Relaxed surfaces of Ti6IrZn (Pm-3)

Miller indices refer to the conventional cell with roughly a = 5.0 Å. A slab's termination, or an adsorbate's site, needn't be the most stable one. Unless it was free, the lattice is the bulk crystal's, which may come from another functional.

A (100) slab (2 Ir, 12 Ti and 2 Zn atoms), relaxed in RPBE with the first 8 atoms held:
16
Lattice="5.0828 0 0 0 5.0828 0 0 0 23.5715" pbc="T T F"
Zn 2.541 2.541 6.07
Ti 1.304 0 6.268
Ti 3.778 0 6.268
Ti 0 2.541 7.268
Ir 0 0 8.641
Ti 2.541 1.247 8.641
Ti 2.541 3.835 8.641
Ti 0 2.541 9.889
Ti 1.243 0 11.142
Ti 3.84 0 11.142
Zn 2.541 2.541 11.167
Ti 0 2.541 12.497
Ir 0 0 13.663
Ti 2.541 1.257 13.663
Ti 2.541 3.826 13.663
Ti 0 2.541 14.867

A (100) slab (2 Ir, 12 Ti and 2 Zn atoms), relaxed in RPBE with the first 8 atoms held:
16
Lattice="5.0828 0 0 0 5.0828 0 0 0 23.5715" pbc="T T F"
Ti 0 2.541 6.208
Ir 0 0 7.393
Ti 2.541 1.259 7.391
Ti 2.541 3.823 7.391
Ti 0 2.541 8.595
Ti 1.247 0 9.889
Ti 3.835 0 9.889
Zn 2.541 2.541 9.889
Ti 0 2.541 11.166
Ir 0 0 12.416
Ti 2.541 1.263 12.401
Ti 2.541 3.82 12.401
Ti 0 2.541 13.783
Ti 1.308 0 14.777
Ti 3.775 0 14.777
Zn 2.541 2.541 14.983

A (100) slab with CO added as an adsorbate (1 C, 4 Ir, 1 O, 24 Ti and 4 Zn atoms), relaxed in RPBE with the first 16 atoms held:
34
Lattice="5.0828 5.0828 0 -5.0828 5.0828 0 0 0 23.5715" pbc="T T F"
Zn -2.541 2.541 6.07
Zn 2.541 2.541 6.07
Ti -3.778 5.083 6.268
Ti -1.304 5.083 6.268
Ti 1.304 5.083 6.268
Ti 3.778 5.083 6.268
Ti 0 2.541 7.268
Ti 0 7.624 7.268
Ir 0 0 8.641
Ti -2.541 3.835 8.641
Ti 2.541 3.835 8.641
Ir 0 5.083 8.641
Ti -2.541 6.33 8.641
Ti 2.541 6.33 8.641
Ti 0 2.541 9.889
Ti 0 7.624 9.889
Ti -3.895 5.069 11.13
Ti 1.267 5.081 11.119
Zn 2.511 2.548 11.196
Ti -1.292 5.049 11.17
Ti 3.843 5.092 11.22
Zn 2.529 7.618 11.176
Ti -0.05 7.536 12.531
Ti -0.017 2.633 12.578
Ir -0.082 5.141 13.453
Ti -2.624 3.744 13.698
Ti -2.589 6.292 13.66
Ti 2.564 6.418 13.695
Ir -0.055 10.098 13.739
Ti 2.395 3.913 13.767
Ti -0.379 7.845 15.024
Ti 0.409 2.111 15.139
C -2.518 7.482 15.331
O 1.774 3.402 15.865

A (100) slab with CO added as an adsorbate (1 C, 4 Ir, 1 O, 24 Ti and 4 Zn atoms), relaxed in RPBE with the first 16 atoms held:
34
Lattice="5.0828 5.0828 0 -5.0828 5.0828 0 0 0 23.5715" pbc="T T F"
Zn -2.541 2.541 6.07
Zn 2.541 2.541 6.07
Ti -3.778 5.083 6.268
Ti -1.304 5.083 6.268
Ti 1.304 5.083 6.268
Ti 3.778 5.083 6.268
Ti 0 2.541 7.268
Ti 0 7.624 7.268
Ir 0 0 8.641
Ti -2.541 3.835 8.641
Ti 2.541 3.835 8.641
Ir 0 5.083 8.641
Ti -2.541 6.33 8.641
Ti 2.541 6.33 8.641
Ti 0 2.541 9.889
Ti 0 7.624 9.889
Ti -3.84 5.083 11.131
Ti -1.258 5.083 11.117
Ti 1.274 5.083 11.116
Zn 2.532 2.534 11.19
Ti 3.839 5.083 11.173
Zn 2.532 7.632 11.19
Ti -0.049 2.42 12.632
Ti -0.049 7.746 12.632
Ir 0.063 5.083 13.504
Ir 4.976 5.083 13.552
Ti -2.602 3.836 13.737
Ti 2.498 3.809 13.665
Ti -2.602 6.329 13.737
Ti 2.498 6.356 13.665
C -1.54 5.083 15.119
Ti -0.246 3.344 15.234
Ti -0.246 6.822 15.234
O -0.738 5.083 16.292

A (100) slab with CO added as an adsorbate (1 C, 4 Ir, 1 O, 24 Ti and 4 Zn atoms), relaxed in RPBE with the first 16 atoms held:
34
Lattice="5.0828 5.0828 0 -5.0828 5.0828 0 0 0 23.5715" pbc="T T F"
Zn -2.541 2.541 6.07
Zn 2.541 2.541 6.07
Ti -3.778 5.083 6.268
Ti -1.304 5.083 6.268
Ti 1.304 5.083 6.268
Ti 3.778 5.083 6.268
Ti 0 2.541 7.268
Ti 0 7.624 7.268
Ir 0 0 8.641
Ti -2.541 3.835 8.641
Ti 2.541 3.835 8.641
Ir 0 5.083 8.641
Ti -2.541 6.33 8.641
Ti 2.541 6.33 8.641
Ti 0 2.541 9.889
Ti 0 7.624 9.889
Ti 3.814 5.091 11.126
Zn -2.53 2.54 11.225
Ti -3.796 5.078 11.179
Ti -1.213 5.08 11.176
Ti 1.228 5.078 11.17
Zn -2.526 7.625 11.15
Ti 0.021 2.438 12.535
Ti 0.049 7.721 12.528
Ir -5 5.055 13.471
Ti 2.573 3.799 13.628
Ti -2.496 6.388 13.621
Ir 0.033 5.084 13.694
Ti 2.586 6.3 13.795
Ti -2.528 3.805 13.923
Ti 0.047 2.917 15.026
Ti 0.224 7.233 15.107
C 2.05 7.56 15.589
O -1.722 2.657 15.774

A (100) slab (4 Ir, 24 Ti and 4 Zn atoms), relaxed in RPBE with the first 16 atoms held:
32
Lattice="5.0828 5.0828 0 -5.0828 5.0828 0 0 0 23.5715" pbc="T T F"
Zn -2.541 2.541 6.07
Zn 2.541 2.541 6.07
Ti -3.778 5.083 6.268
Ti -1.304 5.083 6.268
Ti 1.304 5.083 6.268
Ti 3.778 5.083 6.268
Ti 0 2.541 7.268
Ti 0 7.624 7.268
Ir 0 0 8.641
Ti -2.541 3.835 8.641
Ti 2.541 3.835 8.641
Ir 0 5.083 8.641
Ti -2.541 6.33 8.641
Ti 2.541 6.33 8.641
Ti 0 2.541 9.889
Ti 0 7.624 9.889
Ti -1.274 5.077 11.131
Ti 1.274 5.077 11.13
Zn -2.539 2.541 11.172
Zn 2.538 2.541 11.171
Ti -3.86 5.085 11.157
Ti 3.86 5.085 11.154
Ti 0.001 2.619 12.537
Ti -0.003 7.561 12.503
Ir -0.005 5.061 13.587
Ti -2.545 6.317 13.637
Ti 2.541 6.315 13.64
Ti -2.532 3.802 13.696
Ti 2.528 3.803 13.692
Ir -0.001 10.112 13.723
Ti 0 2.201 14.929
Ti -0.009 7.721 14.885
